Relaxed structures from a DFT study of one Ne atom in hydrogenated amorphous carbon (a-C:H) with 36% H (modelled as C96H54)

They can include metastable forms, forms that only their symmetry keeps from distorting, and reference structures, such as a clean host or a free molecule. Many lattices were held, and may come from another functional. Learned potentials proposed many of the starting structures, and made any amorphous part.

A cell of the film with one added Ne (96 C, 54 H and 1 Ne atoms), relaxed in r2SCAN+rVV10:
151
Lattice="10.3163 0.1272 0.0438 0.1271 10.4999 -0.0639 0.0438 -0.0637 10.2282" pbc="T T T"
C 4.461 6.599 0.025
C 3.779 0.326 0.09
C 6.371 8.516 0.084
C 8.233 10.042 0.129
C 5.032 4.103 0.25
C 9.701 10.385 0.229
H 9.64 0.961 0.438
H 6.403 1.63 0.542
H 3.886 7.403 0.491
C 0.978 8.388 0.742
H 8.819 2.928 0.91
C 2.279 9.187 0.85
C 4.744 0.369 1.029
H 3.822 2.57 0.964
C 4.479 5.418 0.974
C 8.82 6.757 1.045
C 7.797 5.582 1.215
C 5.618 1.605 1.296
C 4.809 2.928 1.273
C 2.98 5.208 1.304
C 10.181 6.31 1.414
C 6.546 6.441 1.432
C 0.973 6.958 1.395
H 0.269 1.733 1.514
C 10.227 9.574 1.454
C 6.494 9.007 1.556
C 7.786 9.943 1.589
H 7.244 3.026 1.65
H 0.281 4.082 1.697
C 5.152 9.672 1.805
C 8.308 3.092 1.865
C 5.346 5.838 2.077
C 2.181 6.379 2.079
C 10.036 5.035 2.203
C 8.44 7.663 2.196
C 8.921 9.068 2.156
C 2.735 9.536 2.202
H 2.332 3.275 2.325
C 8.481 4.585 2.299
H 2.886 7.185 2.267
C 6.927 7.691 2.256
C 3.048 4.099 2.45
H 4.847 6.731 2.438
C 10.244 1.493 2.531
C 4.128 9.142 2.488
C 7.587 0.684 2.627
C 6.252 1.352 2.626
C 0.469 10.382 2.603
C 4.461 3.537 2.651
C 8.705 1.872 2.783
C 1.875 10.11 3.046
H 8.817 7.194 3.107
H 0.503 1.945 3.208
C 5.269 4.828 3.233
H 4.311 8.309 3.161
H 8.987 9.302 3.213
H 6.566 7.615 3.292
C 0.343 5.214 3.526
C 1.755 5.815 3.484
H 7.674 0.177 3.591
H 10.236 10.221 3.552
C 5.587 1.627 3.767
C 4.429 2.517 3.764
C 7.989 4.7 3.789
C 2.831 4.808 3.807
H 4.045 6.543 3.85
H 10.039 6.147 3.973
C 4.189 5.503 4.142
H 8.179 5.727 4.08
H 6.407 3.375 4.233
C 6.467 4.452 4.193
H 1.769 6.648 4.191
C 8.657 2.245 4.311
C 0.119 4.023 4.38
C 2.292 10.294 4.488
H 3.21 0.111 4.557
C 8.966 3.766 4.615
H 9.49 1.671 4.749
C 3.551 2.649 4.779
C 2.548 3.77 4.886
H 6.324 0.106 5.032
H 1.575 0.59 5.023
C 1.117 3.35 4.958
C 6.207 1.189 5.072
H 4.176 8.418 5.2
H 8.881 8.724 5.198
C 7.489 1.947 5.292
C 2.16 9.029 5.287
H 9.122 6.563 5.402
C 4.748 5.534 5.534
H 7.275 9.401 5.512
H 3.59 1.969 5.628
H 0.905 2.48 5.58
C 5.956 4.928 5.619
C 3.181 8.196 5.592
H 1.165 8.785 5.666
H 5.551 1.402 5.921
H 2.76 4.246 5.862
C 8.089 8.822 5.948
C 8.26 6.412 6.042
C 8.698 3.825 6.127
C 7.651 2.745 6.348
C 7.594 7.491 6.417
H 1.039 5.483 6.476
C 3.095 7.114 6.559
H 9.623 3.559 6.651
C 4.005 6.083 6.668
C 8.145 5.131 6.771
C 6.62 4.732 6.997
H 8.613 10.529 7.246
C 0.92 6.233 7.254
H 5.706 8.006 7.33
C 8.551 9.435 7.265
C 6.803 3.274 7.388
C 1.92 7.175 7.468
H 9.537 9.036 7.515
C 6.715 7.707 7.647
H 4.013 4.292 7.803
C 4.275 5.353 7.972
H 2.491 10.049 7.985
C 8.911 5.473 8.066
C 10.08 6.426 8.061
H 3.781 8.907 8.237
C 7.461 8.953 8.243
C 5.87 5.301 8.259
H 6.734 9.775 8.296
H 9.319 4.529 8.456
C 1.814 8.102 8.526
Ne 1.085 1.93 8.552
C 2.803 9.216 8.641
C 6.644 3.042 8.694
C 6.59 6.555 8.717
H 6.956 2.103 9.142
C 7.967 6.062 9.118
C 10.004 7.318 9.13
C 3.603 5.79 9.262
C 6.281 4.271 9.506
H 1.955 4.404 9.539
C 0.792 7.96 9.476
H 10.307 10.111 9.544
H 3.725 1.108 9.627
H 4.336 3.768 9.733
C 7.82 8.642 9.692
C 8.687 7.263 9.841
H 5.737 9.115 9.772
H 7.613 0.259 9.867
H 8.418 4.13 9.929
C 2.675 5.087 9.992
C 2.991 9.679 10.04
C 7.656 4.892 10.068
C 5.986 6.996 10.149

A cell of the film with one added Ne (96 C, 54 H and 1 Ne atoms), relaxed in r2SCAN+rVV10:
151
Lattice="10.3163 0.1272 0.0438 0.1271 10.4999 -0.0639 0.0438 -0.0637 10.2282" pbc="T T T"
C 4.461 6.593 0.019
C 3.776 0.32 0.086
C 6.37 8.508 0.079
C 8.232 10.034 0.123
C 5.03 4.096 0.243
C 9.7 10.378 0.225
H 9.637 0.953 0.435
H 6.401 1.623 0.536
H 3.887 7.396 0.486
C 0.976 8.38 0.737
C 2.277 9.178 0.846
H 8.818 2.92 0.905
C 4.742 0.361 1.023
H 3.819 2.563 0.956
C 4.479 5.411 0.968
C 8.818 6.749 1.04
C 7.796 5.575 1.21
C 5.616 1.597 1.29
C 4.806 2.92 1.266
C 2.98 5.203 1.299
C 10.18 6.302 1.409
C 6.545 6.434 1.427
C 0.972 6.951 1.391
C 10.225 9.566 1.45
H 0.269 1.725 1.509
H 7.243 3.018 1.645
C 6.493 8.999 1.55
C 7.785 9.935 1.583
H 0.28 4.074 1.689
C 5.151 9.664 1.798
C 8.307 3.084 1.86
C 5.345 5.831 2.072
C 2.18 6.372 2.075
C 10.035 5.026 2.196
C 8.439 7.655 2.191
C 8.92 9.06 2.151
C 2.734 9.527 2.198
H 2.33 3.269 2.318
C 8.48 4.577 2.293
H 2.884 7.179 2.262
C 6.926 7.684 2.25
C 3.047 4.092 2.444
H 4.846 6.724 2.433
C 10.243 1.485 2.526
C 4.128 9.134 2.483
C 7.585 0.677 2.621
C 6.25 1.344 2.62
C 4.459 3.53 2.645
C 0.468 10.374 2.598
C 8.704 1.864 2.778
C 1.874 10.102 3.041
H 8.816 7.186 3.102
H 0.502 1.937 3.204
C 5.269 4.821 3.228
H 4.312 8.301 3.155
H 8.985 9.295 3.208
H 6.565 7.608 3.287
C 0.342 5.205 3.52
C 1.754 5.808 3.479
H 10.235 10.213 3.547
H 7.672 0.17 3.585
C 5.586 1.619 3.761
C 4.427 2.51 3.757
C 7.988 4.692 3.784
C 2.83 4.801 3.801
H 4.045 6.536 3.845
H 10.037 6.139 3.966
C 4.188 5.496 4.137
H 8.178 5.719 4.075
H 6.406 3.368 4.228
C 6.466 4.444 4.188
H 1.767 6.641 4.187
C 8.656 2.237 4.306
C 0.119 4.015 4.375
C 2.291 10.286 4.483
H 3.209 0.104 4.552
C 8.965 3.758 4.61
H 9.488 1.663 4.744
C 3.55 2.642 4.773
C 2.547 3.763 4.88
H 6.323 0.098 5.026
H 1.574 0.582 5.018
C 1.117 3.342 4.952
C 6.205 1.181 5.066
H 4.175 8.412 5.196
H 8.882 8.716 5.193
C 7.487 1.94 5.286
C 2.159 9.022 5.282
H 9.123 6.554 5.398
C 4.747 5.527 5.529
H 7.275 9.392 5.505
H 3.59 1.962 5.621
H 0.905 2.471 5.574
C 5.955 4.921 5.614
C 3.18 8.19 5.588
H 1.164 8.777 5.661
H 5.55 1.394 5.915
H 2.759 4.239 5.856
C 8.089 8.813 5.942
C 8.262 6.403 6.037
C 8.698 3.815 6.122
C 7.65 2.737 6.343
C 7.595 7.483 6.412
H 1.044 5.47 6.478
H 9.622 3.55 6.646
C 3.094 7.108 6.555
C 4.004 6.077 6.663
C 8.145 5.123 6.766
C 6.62 4.725 6.991
H 8.608 10.523 7.239
C 0.922 6.223 7.252
H 5.707 7.998 7.324
C 8.55 9.429 7.259
C 6.802 3.267 7.382
C 1.92 7.169 7.464
H 9.537 9.033 7.51
C 6.715 7.699 7.641
H 4.012 4.286 7.798
C 4.274 5.347 7.966
H 2.462 10.057 7.992
C 8.911 5.463 8.061
C 10.081 6.417 8.057
H 3.767 8.924 8.216
C 7.46 8.945 8.237
C 5.87 5.294 8.253
H 6.733 9.767 8.29
H 9.318 4.519 8.451
C 1.811 8.098 8.52
Ne 0.825 2.101 8.631
C 2.791 9.219 8.634
C 6.642 3.034 8.688
C 6.59 6.547 8.712
H 6.952 2.095 9.136
C 7.967 6.053 9.113
C 10.003 7.31 9.125
C 3.603 5.785 9.257
C 6.279 4.263 9.5
H 1.953 4.403 9.535
C 0.789 7.953 9.471
H 10.307 10.107 9.54
H 3.72 1.103 9.623
H 4.333 3.762 9.727
C 7.819 8.634 9.686
C 8.686 7.255 9.835
H 5.737 9.107 9.766
H 7.613 0.251 9.861
H 8.415 4.121 9.925
C 2.674 5.084 9.987
C 2.988 9.672 10.036
C 7.654 4.884 10.063
C 5.986 6.988 10.143

A cell of the film with one added Ne (96 C, 54 H and 1 Ne atoms), relaxed in r2SCAN+rVV10:
151
Lattice="10.3163 0.1272 0.0438 0.1271 10.4999 -0.0639 0.0438 -0.0637 10.2282" pbc="T T T"
C 4.462 6.6 0.022
C 3.761 0.33 0.11
C 6.372 8.517 0.084
C 8.237 10.039 0.131
C 5.034 4.103 0.246
C 9.705 10.382 0.234
H 9.643 0.958 0.443
H 6.396 1.624 0.531
H 3.886 7.403 0.488
C 0.975 8.382 0.751
H 8.831 2.93 0.91
C 2.276 9.178 0.863
C 4.739 0.368 1.035
H 3.822 2.574 0.961
C 4.481 5.418 0.971
C 8.82 6.755 1.048
C 7.797 5.581 1.216
C 5.616 1.604 1.291
C 4.81 2.929 1.269
C 2.981 5.208 1.302
C 10.181 6.307 1.416
C 6.546 6.441 1.431
C 0.972 6.955 1.399
H 0.279 1.726 1.515
C 10.227 9.571 1.462
H 7.252 3.021 1.642
C 6.495 9.007 1.557
C 7.788 9.942 1.591
H 0.283 4.08 1.697
C 5.152 9.67 1.807
C 8.314 3.091 1.862
C 5.346 5.839 2.075
C 2.182 6.378 2.078
C 10.037 5.032 2.203
C 8.44 7.661 2.198
C 8.921 9.066 2.161
C 2.735 9.529 2.214
H 2.335 3.276 2.323
C 8.483 4.584 2.299
H 2.887 7.185 2.263
C 6.927 7.691 2.256
C 3.051 4.1 2.447
H 4.846 6.732 2.434
C 10.25 1.491 2.532
C 4.131 9.14 2.495
C 7.591 0.686 2.625
C 6.257 1.356 2.618
C 4.463 3.539 2.646
C 0.47 10.379 2.61
C 8.711 1.872 2.782
H 8.815 7.192 3.109
C 1.876 10.106 3.056
H 0.51 1.944 3.209
C 5.272 4.83 3.231
H 4.318 8.307 3.167
H 8.984 9.3 3.218
H 6.564 7.615 3.292
C 0.347 5.215 3.525
C 1.758 5.815 3.483
H 7.67 0.182 3.592
H 10.234 10.222 3.558
C 5.595 1.635 3.757
C 4.432 2.519 3.756
C 7.992 4.701 3.789
C 2.834 4.809 3.804
H 4.048 6.545 3.849
H 10.042 6.149 3.971
C 4.191 5.504 4.141
H 8.182 5.728 4.077
H 6.409 3.377 4.231
C 6.469 4.454 4.192
H 1.773 6.649 4.19
C 8.667 2.248 4.31
C 0.125 4.026 4.379
C 2.292 10.294 4.498
H 3.211 0.111 4.566
C 8.972 3.769 4.614
H 9.499 1.675 4.747
C 3.555 2.649 4.772
C 2.553 3.77 4.881
H 1.576 0.592 5.031
C 1.122 3.351 4.955
H 6.3 0.126 5.063
C 6.211 1.214 5.065
H 4.174 8.418 5.206
H 8.876 8.73 5.194
C 7.5 1.954 5.287
C 2.16 9.032 5.3
H 9.123 6.569 5.4
C 4.75 5.535 5.533
H 7.274 9.412 5.52
H 3.593 1.968 5.619
H 0.909 2.479 5.575
C 5.958 4.93 5.617
C 3.18 8.198 5.601
H 1.165 8.789 5.681
H 5.559 1.48 5.894
H 2.766 4.245 5.858
C 8.088 8.826 5.949
C 8.262 6.416 6.041
C 8.706 3.829 6.126
C 7.661 2.748 6.346
C 7.593 7.495 6.415
H 1.041 5.48 6.481
C 3.096 7.114 6.566
H 9.631 3.568 6.65
C 4.006 6.083 6.668
C 8.148 5.135 6.769
C 6.624 4.734 6.994
C 0.921 6.23 7.259
H 5.709 8.014 7.334
C 8.561 9.431 7.267
H 8.626 10.526 7.252
C 6.808 3.276 7.384
Ne 4.643 0.365 7.468
C 1.921 7.171 7.477
H 9.546 9.027 7.51
C 6.718 7.709 7.648
H 4.017 4.29 7.801
C 4.278 5.351 7.97
H 2.476 10.039 8.001
C 8.911 5.472 8.066
C 10.081 6.424 8.065
C 7.471 8.95 8.246
C 5.873 5.301 8.257
H 3.767 8.896 8.252
H 6.751 9.776 8.302
H 9.316 4.526 8.454
C 1.811 8.094 8.538
C 6.647 3.042 8.69
C 6.591 6.556 8.717
C 2.793 9.208 8.657
H 6.959 2.103 9.137
C 7.967 6.061 9.119
C 10.002 7.314 9.135
C 3.604 5.789 9.26
C 6.283 4.271 9.503
H 1.959 4.4 9.537
C 0.788 7.954 9.485
H 10.313 10.108 9.552
H 3.686 1.122 9.666
H 4.338 3.768 9.729
C 7.824 8.639 9.695
C 8.686 7.26 9.844
H 5.741 9.119 9.771
H 7.619 0.256 9.868
H 8.418 4.13 9.93
C 2.677 5.086 9.989
C 7.656 4.891 10.068
C 5.987 6.997 10.147
C 2.982 9.674 10.054

A cell of the film with one added Ne (96 C, 54 H and 1 Ne atoms), relaxed in r2SCAN+rVV10:
151
Lattice="10.3163 0.1272 0.0438 0.1271 10.4999 -0.0639 0.0438 -0.0637 10.2282" pbc="T T T"
C 4.479 6.595 0.023
C 3.8 0.318 0.084
C 6.388 8.51 0.081
C 8.25 10.037 0.124
C 5.047 4.098 0.247
C 9.718 10.382 0.225
H 9.655 0.958 0.437
H 6.421 1.628 0.54
H 3.905 7.399 0.489
C 0.995 8.383 0.738
C 2.297 9.181 0.846
H 8.834 2.923 0.908
C 4.763 0.363 1.024
H 3.837 2.563 0.96
C 4.496 5.414 0.972
C 8.836 6.751 1.042
C 7.813 5.577 1.213
C 5.635 1.6 1.293
C 4.824 2.922 1.27
C 2.997 5.206 1.303
C 10.198 6.305 1.412
C 6.563 6.436 1.43
C 0.99 6.954 1.393
H 0.285 1.729 1.513
C 10.244 9.569 1.45
H 7.26 3.022 1.65
C 6.512 9.002 1.553
C 7.803 9.938 1.585
H 0.298 4.077 1.695
C 5.17 9.667 1.801
C 8.324 3.087 1.863
C 5.363 5.833 2.076
C 2.197 6.375 2.079
C 10.052 5.03 2.201
C 8.458 7.658 2.193
C 8.938 9.063 2.152
C 2.753 9.531 2.198
H 2.348 3.271 2.321
C 8.498 4.58 2.297
H 2.902 7.182 2.267
C 6.945 7.687 2.253
C 3.064 4.095 2.447
H 4.864 6.726 2.437
C 10.26 1.487 2.529
C 4.146 9.138 2.485
C 7.603 0.679 2.623
C 6.268 1.347 2.623
C 4.476 3.532 2.648
C 0.487 10.376 2.599
C 8.721 1.866 2.781
C 1.894 10.106 3.041
H 8.835 7.19 3.104
H 0.519 1.939 3.207
C 5.286 4.822 3.231
H 4.328 8.303 3.156
H 9.004 9.298 3.209
H 6.584 7.612 3.289
C 0.359 5.21 3.525
C 1.771 5.81 3.483
H 10.255 10.213 3.549
H 7.689 0.171 3.587
C 5.603 1.621 3.764
C 4.444 2.511 3.76
C 8.004 4.694 3.787
C 2.847 4.803 3.805
H 4.062 6.537 3.849
H 10.054 6.144 3.971
C 4.205 5.497 4.14
H 8.195 5.721 4.079
H 6.422 3.369 4.231
C 6.482 4.446 4.191
H 1.785 6.643 4.191
C 8.672 2.238 4.309
C 0.135 4.018 4.376
C 2.312 10.287 4.483
H 3.232 0.101 4.55
C 8.981 3.759 4.613
H 9.504 1.664 4.747
C 3.567 2.643 4.775
C 1.133 3.341 4.947
C 2.563 3.763 4.881
H 6.339 0.099 5.028
H 1.6 0.585 5.021
C 6.221 1.182 5.069
H 4.193 8.41 5.197
H 8.898 8.715 5.194
C 7.503 1.941 5.29
C 2.178 9.023 5.282
H 9.14 6.555 5.402
C 4.765 5.528 5.532
H 7.291 9.391 5.507
H 3.604 1.963 5.624
H 0.92 2.463 5.558
C 5.972 4.922 5.617
C 3.198 8.189 5.588
H 1.182 8.78 5.661
H 5.564 1.395 5.918
H 2.772 4.237 5.859
C 8.106 8.813 5.944
C 8.278 6.404 6.041
C 8.714 3.816 6.125
C 7.666 2.738 6.346
C 7.611 7.483 6.414
H 1.057 5.474 6.476
H 9.64 3.55 6.649
C 3.111 7.108 6.555
C 4.02 6.077 6.665
C 8.162 5.124 6.77
C 6.637 4.726 6.994
H 8.626 10.524 7.24
C 0.937 6.226 7.252
H 5.723 7.999 7.326
C 8.567 9.429 7.261
C 6.818 3.268 7.385
C 1.937 7.169 7.465
H 9.553 9.033 7.511
C 6.732 7.7 7.644
H 4.027 4.287 7.803
C 4.29 5.348 7.97
H 2.509 10.044 7.983
Ne 1.653 2.295 8.119
C 8.929 5.465 8.064
C 10.097 6.419 8.059
H 3.798 8.899 8.232
C 7.477 8.947 8.239
C 5.886 5.295 8.256
H 6.75 9.768 8.292
H 9.336 4.521 8.455
C 1.831 8.097 8.522
C 2.82 9.209 8.637
C 6.658 3.036 8.691
C 6.607 6.549 8.715
H 6.968 2.096 9.139
C 7.984 6.055 9.116
C 10.021 7.312 9.127
C 3.62 5.787 9.261
C 6.296 4.265 9.504
H 1.967 4.409 9.542
C 0.808 7.955 9.473
H 10.327 10.114 9.54
H 3.748 1.098 9.618
H 4.349 3.765 9.731
C 7.837 8.636 9.688
C 8.703 7.257 9.838
H 5.755 9.109 9.769
H 7.63 0.253 9.862
H 8.432 4.123 9.928
C 2.69 5.087 9.991
C 3.01 9.671 10.036
C 7.671 4.886 10.066
C 6.004 6.99 10.147

A cell of the film with one added Ne (96 C, 54 H and 1 Ne atoms), relaxed in r2SCAN+rVV10:
151
Lattice="10.3163 0.1272 0.0438 0.1271 10.4999 -0.0639 0.0438 -0.0637 10.2282" pbc="T T T"
C 4.44 6.589 0.02
C 3.754 0.316 0.084
C 6.349 8.504 0.078
C 8.211 10.03 0.122
C 5.008 4.092 0.243
C 9.678 10.374 0.224
H 9.616 0.95 0.435
H 6.379 1.62 0.535
H 3.866 7.393 0.486
C 0.954 8.377 0.737
C 2.256 9.174 0.845
H 8.8 2.917 0.905
C 4.721 0.357 1.021
H 3.797 2.559 0.957
C 4.457 5.408 0.969
C 8.797 6.745 1.04
C 7.774 5.571 1.21
C 5.594 1.594 1.289
C 4.784 2.917 1.267
C 2.958 5.2 1.299
C 10.158 6.298 1.409
C 6.524 6.43 1.427
C 0.95 6.947 1.39
C 10.204 9.563 1.449
H 0.248 1.721 1.51
C 6.472 8.996 1.549
H 7.223 3.014 1.642
C 7.764 9.931 1.582
H 0.259 4.07 1.688
C 5.13 9.661 1.797
C 8.286 3.08 1.859
C 5.323 5.827 2.072
C 2.158 6.369 2.075
C 10.014 5.022 2.196
C 8.418 7.652 2.191
C 8.898 9.057 2.15
C 2.713 9.523 2.196
H 2.308 3.266 2.319
C 8.459 4.573 2.293
H 2.862 7.176 2.263
C 6.905 7.681 2.25
C 3.025 4.089 2.444
H 4.825 6.72 2.433
C 10.221 1.481 2.526
C 4.107 9.131 2.482
C 7.563 0.673 2.62
C 6.228 1.341 2.619
C 4.437 3.526 2.645
C 0.446 10.369 2.598
C 8.682 1.86 2.777
C 1.854 10.098 3.04
H 8.794 7.183 3.102
H 0.48 1.932 3.205
C 5.247 4.817 3.228
H 4.291 8.298 3.155
H 8.963 9.292 3.207
H 6.543 7.605 3.286
C 0.321 5.201 3.52
C 1.732 5.804 3.48
H 10.215 10.208 3.547
H 7.649 0.166 3.584
C 5.564 1.615 3.76
C 4.405 2.506 3.757
C 7.966 4.688 3.784
C 2.808 4.798 3.802
H 4.023 6.533 3.844
H 10.015 6.134 3.966
C 4.166 5.492 4.137
H 8.157 5.715 4.075
H 6.384 3.364 4.228
C 6.444 4.44 4.188
H 1.745 6.637 4.187
C 8.634 2.232 4.306
C 0.097 4.011 4.375
H 3.19 0.099 4.55
C 2.271 10.283 4.481
C 8.943 3.754 4.61
H 9.466 1.658 4.743
C 3.528 2.639 4.773
C 2.526 3.76 4.88
H 6.302 0.094 5.024
H 1.556 0.58 5.016
C 1.095 3.339 4.954
C 6.183 1.177 5.065
H 4.154 8.408 5.195
H 8.852 8.713 5.187
C 7.465 1.935 5.286
C 2.139 9.02 5.282
H 9.101 6.55 5.398
C 4.726 5.524 5.529
H 7.245 9.385 5.51
H 3.567 1.959 5.622
H 0.883 2.47 5.578
C 5.933 4.917 5.614
C 3.159 8.186 5.587
H 1.143 8.776 5.662
H 5.527 1.389 5.914
H 2.739 4.237 5.856
C 8.063 8.808 5.941
C 8.24 6.398 6.038
C 8.676 3.811 6.122
C 7.627 2.732 6.343
C 7.572 7.477 6.412
H 1.024 5.464 6.48
H 9.6 3.545 6.646
C 3.073 7.105 6.555
C 3.983 6.074 6.663
C 8.124 5.118 6.767
C 6.598 4.721 6.991
H 8.588 10.517 7.237
C 0.901 6.219 7.253
H 5.685 7.993 7.325
C 8.528 9.422 7.257
C 6.779 3.262 7.382
C 1.899 7.166 7.464
H 9.515 9.024 7.505
C 6.693 7.693 7.642
H 3.989 4.283 7.798
C 4.253 5.344 7.967
H 2.42 10.063 7.998
C 8.891 5.457 8.062
C 10.06 6.412 8.057
H 3.736 8.938 8.203
C 7.439 8.94 8.237
C 5.848 5.29 8.253
H 6.712 9.762 8.289
H 9.296 4.513 8.452
C 1.788 8.096 8.519
Ne 0.836 2.163 8.579
C 2.762 9.223 8.632
C 6.62 3.03 8.688
C 6.569 6.543 8.712
H 6.933 2.091 9.136
C 7.945 6.048 9.113
C 9.981 7.305 9.125
C 3.581 5.782 9.257
C 6.257 4.259 9.5
H 1.929 4.403 9.535
C 0.767 7.949 9.471
H 10.287 10.104 9.54
H 3.697 1.099 9.623
H 4.31 3.758 9.727
C 7.798 8.63 9.685
C 8.664 7.25 9.835
H 5.716 9.103 9.765
H 7.592 0.246 9.859
H 8.393 4.117 9.926
C 2.652 5.081 9.987
C 2.964 9.67 10.034
C 7.632 4.88 10.064
C 5.965 6.984 10.144

A cell of the film with one added Ne (96 C, 54 H and 1 Ne atoms), relaxed in r2SCAN+rVV10:
151
Lattice="10.3163 0.1272 0.0438 0.1271 10.4999 -0.0639 0.0438 -0.0637 10.2282" pbc="T T T"
C 4.48 6.602 0.024
C 3.784 0.329 0.106
C 6.391 8.519 0.086
C 8.256 10.041 0.133
C 5.052 4.105 0.247
C 9.723 10.384 0.235
H 9.662 0.96 0.443
H 6.415 1.627 0.532
H 3.904 7.404 0.489
C 0.994 8.385 0.751
H 8.85 2.933 0.911
C 2.295 9.181 0.864
C 4.758 0.37 1.035
H 3.84 2.575 0.961
C 4.499 5.42 0.972
C 8.838 6.757 1.049
C 7.816 5.583 1.217
C 5.635 1.606 1.292
C 4.828 2.93 1.27
C 3 5.21 1.303
C 10.199 6.31 1.417
C 6.565 6.444 1.433
C 0.991 6.957 1.4
H 0.297 1.728 1.516
C 10.246 9.573 1.462
H 7.271 3.023 1.643
C 6.513 9.009 1.558
C 7.807 9.944 1.593
H 0.302 4.082 1.698
C 5.171 9.673 1.808
C 8.333 3.093 1.863
C 5.364 5.841 2.076
C 2.201 6.38 2.079
C 10.056 5.035 2.204
C 8.459 7.663 2.2
C 8.939 9.069 2.162
C 2.753 9.532 2.215
H 2.353 3.278 2.324
C 8.501 4.586 2.3
H 2.906 7.187 2.264
C 6.946 7.693 2.258
C 3.069 4.102 2.448
H 4.864 6.734 2.436
C 10.268 1.493 2.533
C 4.149 9.143 2.497
C 7.609 0.689 2.627
C 6.275 1.359 2.619
C 4.481 3.541 2.647
C 0.488 10.381 2.611
C 8.73 1.875 2.783
H 8.834 7.194 3.11
C 1.894 10.109 3.057
H 0.529 1.947 3.209
C 5.29 4.832 3.232
H 4.336 8.31 3.169
H 9.003 9.303 3.219
H 6.583 7.617 3.293
C 0.365 5.217 3.526
C 1.777 5.818 3.484
H 7.688 0.185 3.594
H 10.252 10.224 3.559
C 5.614 1.638 3.758
C 4.45 2.522 3.756
C 8.011 4.703 3.789
C 2.852 4.811 3.805
H 4.066 6.546 3.85
H 10.061 6.151 3.973
C 4.21 5.505 4.142
H 8.201 5.73 4.078
H 6.428 3.379 4.231
C 6.488 4.456 4.193
H 1.792 6.651 4.191
C 8.685 2.251 4.311
C 0.143 4.028 4.38
C 2.311 10.295 4.499
H 3.23 0.112 4.568
C 8.991 3.772 4.615
H 9.518 1.679 4.748
C 3.573 2.651 4.772
C 2.571 3.772 4.882
H 1.595 0.593 5.033
C 1.141 3.353 4.955
H 6.314 0.132 5.07
C 6.229 1.22 5.067
H 4.193 8.42 5.209
H 8.876 8.739 5.186
C 7.519 1.958 5.288
C 2.178 9.032 5.3
H 9.136 6.575 5.399
C 4.768 5.536 5.535
H 7.275 9.416 5.533
H 3.611 1.969 5.62
H 0.927 2.481 5.575
C 5.976 4.931 5.619
C 3.198 8.198 5.602
H 1.183 8.788 5.68
H 5.577 1.492 5.894
H 2.784 4.247 5.859
C 8.096 8.831 5.95
C 8.278 6.42 6.042
C 8.725 3.833 6.127
C 7.681 2.752 6.348
C 7.606 7.497 6.417
H 1.056 5.482 6.481
C 3.114 7.114 6.566
H 9.651 3.574 6.651
C 4.024 6.083 6.67
C 8.166 5.139 6.77
C 6.642 4.736 6.995
C 0.937 6.232 7.259
H 5.725 8.017 7.341
C 8.578 9.431 7.266
H 8.648 10.525 7.255
Ne 4.68 0.293 7.432
C 6.829 3.278 7.386
C 1.939 7.171 7.477
H 9.563 9.021 7.504
C 6.734 7.711 7.652
H 4.036 4.291 7.803
C 4.296 5.353 7.972
H 2.513 10.03 7.995
C 8.928 5.475 8.067
C 10.098 6.426 8.066
C 7.49 8.951 8.248
C 5.891 5.303 8.258
H 3.793 8.878 8.265
H 6.771 9.777 8.304
H 9.333 4.529 8.454
C 1.83 8.093 8.539
C 6.668 3.045 8.691
C 6.609 6.558 8.719
C 2.818 9.202 8.659
H 6.982 2.106 9.139
C 7.985 6.063 9.12
C 10.02 7.316 9.136
C 3.623 5.79 9.261
C 6.302 4.273 9.505
H 1.978 4.402 9.539
C 0.807 7.955 9.486
H 10.331 10.11 9.552
H 3.712 1.118 9.657
H 4.356 3.771 9.73
C 7.843 8.64 9.697
C 8.705 7.263 9.845
H 5.76 9.12 9.773
H 7.636 0.257 9.869
H 8.437 4.132 9.931
C 2.695 5.087 9.991
C 7.675 4.894 10.07
C 6.005 6.999 10.149
C 3.003 9.674 10.054
